Relaxed structures from a DFT study of N on O's site next to a vacancy of O in In2O3 (Ia-3)

They can include metastable forms and reference structures, such as a clean host or a free molecule. Learned potentials proposed many of the starting structures, and made any amorphous part.

A periodic cell (In64NO94, charge +1), relaxed in HSE06:
159
Lattice="-10.1395 0 10.1395 -10.1395 0 -10.1395 0 -10.1395 -10.1395" pbc="T T T"
O -8.954 -9.023 -16.785
O -11.706 -8.927 -16.328
In -10.137 -7.599 -15.568
In -7.604 -9.783 -15.214
O -13.65 -8.944 -14.11
O -9.014 -8.558 -14.037
O -11.241 -6.612 -14.043
O -6.267 -9.021 -13.642
In -14.864 -10.131 -12.682
In -9.792 -10.124 -12.718
In -4.73 -10.13 -12.672
In -12.667 -7.581 -12.714
In -7.607 -7.601 -12.676
In -10.472 -5.073 -12.664
O -11.34 -8.995 -11.835
O -8.957 -6.21 -11.691
O -14.132 -8.551 -11.374
O -8.574 -8.966 -11.28
O -3.954 -8.569 -11.327
O -6.186 -6.634 -11.332
O -11.709 -6.269 -11.261
O -11.259 -3.499 -11.349
In -10.158 -7.666 -10.451
In -12.718 -9.661 -10.22
In -2.538 -9.8 -10.145
In -7.623 -5.423 -10.146
In -12.681 -4.735 -10.145
In -15.23 -7.605 -9.777
In -5.075 -7.607 -9.799
In -10.148 -2.539 -9.802
O -6.651 -8.953 -9.02
O -16.816 -8.946 -9.026
N -11.278 -8.799 -8.972
O -1.125 -8.575 -8.952
O -13.644 -6.274 -9.028
O -3.504 -6.239 -9.02
O -8.584 -3.883 -9.032
O -11.714 -1.195 -9.028
O -9.027 -6.649 -8.931
O -14.11 -3.503 -8.944
O -14.089 -9.025 -8.574
O -3.885 -9.021 -8.577
O -16.406 -6.194 -8.56
O -6.265 -6.191 -8.58
O -11.344 -3.956 -8.582
O -8.955 -1.124 -8.578
In -5.414 -10.137 -7.6
In -12.634 -7.654 -7.634
In -17.757 -7.608 -7.603
In -7.592 -7.594 -7.595
In -2.538 -7.605 -7.615
In -14.852 -5.088 -7.597
In -9.805 -5.077 -7.612
In -4.753 -5.097 -7.588
In -12.679 -2.538 -7.609
In -7.621 -2.543 -7.61
In -10.488 -0.001 -7.612
In -10.4 -10.061 -7.535
O -1.209 -6.139 -6.677
O -8.88 -9.022 -6.594
O -11.323 -6.194 -6.633
O -16.398 -3.963 -6.622
O -6.273 -3.953 -6.638
O -14.022 -1.119 -6.62
O -16.334 -8.57 -6.262
O -6.166 -8.573 -6.264
O -14.067 -6.661 -6.272
O -3.948 -6.643 -6.268
O -9.031 -3.51 -6.268
O -11.262 -1.56 -6.268
O -18.718 -6.255 -6.182
O -8.567 -6.265 -6.177
O -13.64 -3.878 -6.181
O -6.637 -1.192 -6.189
O -11.669 -8.928 -6.09
O -3.558 -3.913 -6.114
In -10.122 -7.581 -5.379
In -15.197 -2.542 -5.4
In -5.108 -2.519 -5.397
In -12.671 -5.425 -5.078
In -2.529 -5.431 -5.055
In -17.735 -4.729 -5.056
In -7.611 -4.731 -5.069
In -12.669 -0.336 -5.072
In -7.577 -9.797 -5.043
In -15.208 -7.598 -4.73
In -5.071 -7.602 -4.729
In -10.144 -2.541 -4.736
O -1.557 -3.86 -3.98
O -8.571 -1.192 -3.973
O -13.658 -8.936 -3.942
O -9.016 -8.572 -3.861
O -11.256 -6.63 -3.859
O -16.768 -6.26 -3.95
O -6.634 -6.264 -3.949
O -11.71 -3.88 -3.944
O -16.313 -3.498 -3.864
O -6.187 -3.51 -3.876
O -3.956 -1.556 -3.891
O -14.091 -1.559 -3.833
O -6.263 -9.023 -3.496
O -14.012 -6.171 -3.496
O -3.878 -6.181 -3.51
O -19.076 -3.956 -3.5
O -8.946 -3.952 -3.506
O -11.33 -1.129 -3.514
In -7.585 -2.528 -2.564
In -9.798 -10.138 -2.542
In -12.682 -7.597 -2.528
In -7.605 -7.607 -2.531
In -15.546 -5.065 -2.522
In -10.478 -5.083 -2.549
In -5.415 -5.072 -2.532
In -17.732 -2.538 -2.525
In -12.656 -2.527 -2.53
In -2.539 -2.537 -2.549
O -11.339 -9.026 -1.576
O -8.945 -6.185 -1.561
O -3.881 -3.953 -1.573
O -16.357 -1.119 -1.551
O -6.258 -1.119 -1.566
O -14.006 -3.922 -1.54
O -6.179 -6.645 -1.195
O -11.232 -3.503 -1.181
O -19.155 -1.567 -1.201
O -9 -1.571 -1.228
O -8.579 -8.948 -1.117
O -11.705 -6.248 -1.101
O -16.763 -3.876 -1.1
O -6.65 -3.879 -1.117
O -3.504 -1.197 -1.127
O -13.529 -1.204 -0.986
In -10.143 -7.61 -0.345
In -15.201 -2.529 -0.314
In -5.078 -2.539 -0.344
In -7.577 -5.456 -0.006
In -12.676 -4.71 0.003
In -17.753 -0.347 0
In -7.61 -0.334 -0.016
In -9.94 -2.695 0.249
O -8.506 -3.933 1.148
O -9.042 -6.627 1.197
O -14.056 -3.484 1.241
O -16.335 -1.576 1.199
O -6.233 -1.563 1.193
O -9.072 -1.193 1.519
O -11.301 -3.771 1.552
In -15.58 -0.002 2.531
In -9.783 -5.065 2.551
In -7.591 -2.537 2.562
In -12.716 -2.655 2.693
O -13.996 -1.131 3.483
O -11.255 -1.548 3.755
O -9.028 -3.492 3.877
O -6.635 -1.197 3.958
In -12.686 -0.316 5.072
In -10.129 -2.531 5.41
O -8.566 -1.199 6.187
O -11.327 -1.117 6.583

A periodic cell (In64NO94, charge +1), relaxed in DD-r2SCAN (23.2% exact exchange):
159
Lattice="-10.079 0 10.079 -10.079 0 -10.079 0 -10.079 -10.079" pbc="T T T"
O -8.898 -8.97 -16.685
O -11.636 -8.871 -16.227
In -10.077 -7.552 -15.475
In -7.559 -9.724 -15.124
O -13.568 -8.888 -14.027
O -8.964 -8.506 -13.952
O -11.172 -6.571 -13.957
O -6.231 -8.97 -13.56
In -14.774 -10.071 -12.604
In -9.734 -10.063 -12.641
In -4.703 -10.069 -12.595
In -7.562 -7.555 -12.601
In -12.592 -7.534 -12.636
In -10.41 -5.042 -12.588
O -11.275 -8.944 -11.765
O -8.901 -6.168 -11.623
O -14.048 -8.501 -11.305
O -3.933 -8.517 -11.261
O -6.146 -6.594 -11.266
O -11.189 -3.477 -11.282
O -8.521 -8.909 -11.211
O -11.639 -6.233 -11.19
In -10.096 -7.618 -10.39
In -12.639 -9.607 -10.155
In -2.523 -9.742 -10.084
In -7.577 -5.389 -10.085
In -12.605 -4.707 -10.083
In -15.137 -7.56 -9.719
In -5.045 -7.561 -9.74
In -10.087 -2.523 -9.744
O -16.714 -8.89 -8.975
O -6.612 -8.896 -8.967
O -13.561 -6.239 -8.975
O -3.482 -6.203 -8.968
O -8.532 -3.856 -8.98
O -11.644 -1.19 -8.976
N -11.202 -8.749 -8.916
O -1.115 -8.523 -8.895
O -8.975 -6.608 -8.876
O -14.028 -3.481 -8.887
O -14 -8.973 -8.522
O -3.86 -8.969 -8.525
O -16.309 -6.154 -8.507
O -6.23 -6.15 -8.528
O -11.278 -3.935 -8.529
O -8.899 -1.113 -8.526
In -5.38 -10.077 -7.554
In -17.65 -7.56 -7.557
In -12.558 -7.609 -7.585
In -2.524 -7.559 -7.568
In -14.763 -5.057 -7.55
In -9.747 -5.046 -7.567
In -12.603 -2.522 -7.562
In -7.577 -2.527 -7.564
In -10.425 0 -7.566
In -10.334 -10.005 -7.485
In -7.545 -7.548 -7.549
In -4.726 -5.065 -7.542
O -8.822 -8.971 -6.552
O -11.257 -6.155 -6.594
O -1.206 -6.097 -6.638
O -16.301 -3.942 -6.582
O -6.238 -3.931 -6.599
O -13.935 -1.109 -6.58
O -16.233 -8.517 -6.227
O -6.125 -8.522 -6.227
O -13.985 -6.622 -6.236
O -3.927 -6.602 -6.231
O -8.981 -3.489 -6.232
O -11.191 -1.55 -6.232
O -18.607 -6.218 -6.142
O -8.515 -6.229 -6.138
O -13.557 -3.853 -6.14
O -3.537 -3.886 -6.075
O -6.598 -1.186 -6.149
O -11.598 -8.873 -6.049
In -15.105 -2.526 -5.366
In -5.077 -2.503 -5.364
In -10.059 -7.535 -5.346
In -7.529 -9.739 -5.01
In -12.594 -5.393 -5.047
In -2.515 -5.397 -5.025
In -17.629 -4.7 -5.026
In -7.566 -4.702 -5.038
In -12.593 -0.333 -5.04
In -15.117 -7.552 -4.702
In -5.04 -7.556 -4.699
In -10.084 -2.525 -4.708
O -1.549 -3.834 -3.958
O -8.52 -1.186 -3.952
O -13.576 -8.88 -3.92
O -16.668 -6.224 -3.929
O -6.596 -6.228 -3.928
O -11.639 -3.856 -3.923
O -6.147 -3.489 -3.85
O -3.936 -1.546 -3.864
O -8.964 -8.52 -3.834
O -11.185 -6.592 -3.832
O -16.213 -3.477 -3.837
O -14.009 -1.55 -3.807
O -6.226 -8.971 -3.472
O -13.926 -6.131 -3.475
O -3.853 -6.14 -3.487
O -18.961 -3.934 -3.478
O -8.89 -3.93 -3.483
O -11.265 -1.12 -3.491
In -9.741 -10.078 -2.525
In -12.605 -7.551 -2.512
In -7.559 -7.561 -2.513
In -10.414 -5.052 -2.533
In -15.452 -5.035 -2.507
In -5.382 -5.041 -2.516
In -17.626 -2.522 -2.509
In -12.582 -2.514 -2.515
In -7.539 -2.511 -2.549
In -2.524 -2.521 -2.532
O -11.273 -8.975 -1.566
O -8.889 -6.144 -1.551
O -3.856 -3.931 -1.562
O -6.224 -1.108 -1.555
O -13.92 -3.903 -1.531
O -16.261 -1.11 -1.541
O -6.138 -6.604 -1.189
O -11.163 -3.482 -1.177
O -19.043 -1.558 -1.195
O -8.951 -1.559 -1.223
O -8.527 -8.892 -1.106
O -11.634 -6.213 -1.09
O -16.663 -3.85 -1.09
O -6.612 -3.851 -1.107
O -3.484 -1.191 -1.116
O -13.447 -1.202 -0.976
In -10.082 -7.564 -0.341
In -15.111 -2.516 -0.311
In -5.048 -2.522 -0.339
In -7.53 -5.421 -0.005
In -12.599 -4.683 0.005
In -17.646 -0.344 0
In -7.566 -0.33 -0.014
In -9.881 -2.676 0.247
O -8.453 -3.907 1.14
O -8.991 -6.587 1.193
O -13.975 -3.463 1.236
O -16.234 -1.567 1.195
O -6.192 -1.552 1.189
O -11.234 -3.747 1.543
O -9.012 -1.186 1.513
In -9.725 -5.032 2.535
In -7.545 -2.522 2.547
In -15.486 -0.001 2.518
In -12.64 -2.635 2.675
O -13.911 -1.12 3.462
O -11.185 -1.541 3.736
O -8.976 -3.469 3.853
O -6.594 -1.192 3.939
In -12.612 -0.313 5.044
In -10.069 -2.515 5.378
O -8.514 -1.193 6.148
O -11.262 -1.107 6.547

A periodic cell (In64NO94, charge +1), relaxed in r2SCAN:
159
Lattice="-10.1569 0 10.1569 -10.1569 0 -10.1569 0 -10.1569 -10.1569" pbc="T T T"
O -8.968 -9.038 -16.815
O -11.727 -8.942 -16.354
In -10.155 -7.611 -15.595
In -7.617 -9.799 -15.24
O -13.671 -8.959 -14.133
O -9.031 -8.571 -14.06
O -11.26 -6.625 -14.065
O -6.278 -9.038 -13.665
In -14.886 -10.149 -12.7
In -9.809 -10.141 -12.739
In -4.739 -10.147 -12.692
In -12.69 -7.594 -12.732
In -7.62 -7.613 -12.699
In -10.491 -5.081 -12.685
O -11.36 -9.013 -11.852
O -8.972 -6.219 -11.713
O -14.152 -8.565 -11.39
O -6.195 -6.646 -11.352
O -11.278 -3.503 -11.367
O -8.585 -8.979 -11.299
O -3.962 -8.581 -11.347
O -11.73 -6.28 -11.278
In -10.172 -7.677 -10.473
In -2.543 -9.816 -10.162
In -12.733 -9.688 -10.231
In -7.636 -5.432 -10.163
In -12.703 -4.743 -10.161
In -15.253 -7.619 -9.795
In -5.084 -7.619 -9.815
In -10.165 -2.542 -9.818
O -16.843 -8.96 -9.043
O -6.664 -8.965 -9.035
N -11.288 -8.81 -8.984
O -1.125 -8.587 -8.965
O -13.665 -6.286 -9.042
O -3.509 -6.25 -9.036
O -8.597 -3.888 -9.048
O -14.135 -3.508 -8.957
O -11.735 -1.198 -9.044
O -9.043 -6.661 -8.945
O -14.107 -9.044 -8.587
O -3.891 -9.037 -8.59
O -16.434 -6.202 -8.573
O -6.277 -6.198 -8.593
O -11.364 -3.964 -8.594
O -8.969 -1.123 -8.59
In -5.423 -10.155 -7.612
In -12.656 -7.668 -7.643
In -17.786 -7.619 -7.616
In -7.604 -7.607 -7.607
In -2.543 -7.618 -7.627
In -14.878 -5.096 -7.609
In -9.821 -5.085 -7.625
In -4.76 -5.103 -7.6
In -12.701 -2.542 -7.621
In -7.635 -2.546 -7.622
In -10.506 0 -7.624
In -10.418 -10.083 -7.543
O -1.213 -6.148 -6.689
O -6.284 -3.959 -6.651
O -8.893 -9.037 -6.603
O -11.342 -6.205 -6.645
O -16.426 -3.97 -6.635
O -14.044 -1.119 -6.633
O -16.36 -8.582 -6.274
O -6.174 -8.586 -6.273
O -14.091 -6.675 -6.283
O -3.955 -6.655 -6.278
O -9.048 -3.514 -6.279
O -11.28 -1.564 -6.279
O -18.749 -6.265 -6.191
O -8.579 -6.275 -6.187
O -13.661 -3.885 -6.189
O -6.65 -1.193 -6.199
O -11.689 -8.943 -6.099
O -3.562 -3.916 -6.125
In -10.136 -7.593 -5.388
In -15.223 -2.546 -5.409
In -5.115 -2.523 -5.407
In -12.691 -5.435 -5.086
In -2.534 -5.439 -5.064
In -17.766 -4.736 -5.065
In -7.624 -4.737 -5.076
In -12.691 -0.337 -5.079
In -7.587 -9.813 -5.049
In -15.234 -7.611 -4.738
In -5.079 -7.614 -4.734
In -10.161 -2.545 -4.743
O -16.798 -6.271 -3.958
O -6.648 -6.275 -3.957
O -11.731 -3.887 -3.952
O -1.562 -3.866 -3.986
O -8.584 -1.194 -3.981
O -13.679 -8.95 -3.949
O -9.031 -8.585 -3.865
O -11.273 -6.644 -3.864
O -16.341 -3.503 -3.869
O -6.195 -3.514 -3.881
O -3.965 -1.559 -3.895
O -14.116 -1.564 -3.841
O -6.272 -9.038 -3.497
O -14.035 -6.18 -3.501
O -3.884 -6.189 -3.514
O -19.109 -3.963 -3.503
O -8.96 -3.959 -3.508
O -11.35 -1.13 -3.517
In -10.495 -5.091 -2.553
In -7.598 -2.531 -2.568
In -2.544 -2.541 -2.552
In -9.815 -10.156 -2.544
In -12.703 -7.609 -2.531
In -7.617 -7.619 -2.533
In -15.572 -5.074 -2.527
In -5.424 -5.08 -2.535
In -17.762 -2.542 -2.529
In -12.68 -2.534 -2.536
O -11.359 -9.043 -1.579
O -8.959 -6.194 -1.564
O -3.887 -3.96 -1.575
O -16.388 -1.12 -1.555
O -6.271 -1.117 -1.568
O -14.03 -3.932 -1.545
O -6.187 -6.656 -1.197
O -11.252 -3.507 -1.186
O -19.189 -1.571 -1.203
O -9.019 -1.571 -1.23
O -8.592 -8.962 -1.116
O -11.725 -6.259 -1.102
O -16.794 -3.882 -1.1
O -6.664 -3.883 -1.117
O -3.509 -1.199 -1.127
O -13.557 -1.209 -0.991
In -10.16 -7.623 -0.344
In -15.229 -2.535 -0.315
In -5.087 -2.542 -0.343
In -7.59 -5.462 -0.005
In -12.697 -4.719 0.005
In -17.783 -0.347 0
In -7.624 -0.333 -0.013
In -9.963 -2.692 0.252
O -8.519 -3.936 1.15
O -9.059 -6.639 1.2
O -14.082 -3.488 1.242
O -16.362 -1.58 1.203
O -6.241 -1.565 1.197
O -9.082 -1.192 1.528
O -11.32 -3.78 1.558
In -15.606 -0.001 2.536
In -9.8 -5.072 2.555
In -7.605 -2.54 2.567
In -12.736 -2.651 2.691
O -14.02 -1.129 3.488
O -11.273 -1.554 3.771
O -9.044 -3.496 3.885
O -6.647 -1.199 3.968
In -12.709 -0.317 5.083
In -10.147 -2.535 5.421
O -8.579 -1.201 6.197
O -11.348 -1.117 6.6
